Relaxed crystal structures

MnNiBeAl (F-43m), relaxed in r2SCAN:
{"group": "F-43m", "cell": {"a": 5.69}, "sites": [["Mn", "4a", 0, 0, 0], ["Al", "4b", 0.5, 0.5, 0.5], ["Ni", "4c", 0.25, 0.25, 0.25], ["Be", "4d", 0.75, 0.75, 0.75]]}

MnIrBeSi (F-43m), relaxed in r2SCAN:
{"group": "F-43m", "cell": {"a": 5.827}, "sites": [["Mn", "4a", 0, 0, 0], ["Si", "4b", 0.5, 0.5, 0.5], ["Ir", "4c", 0.25, 0.25, 0.25], ["Be", "4d", 0.75, 0.75, 0.75]]}
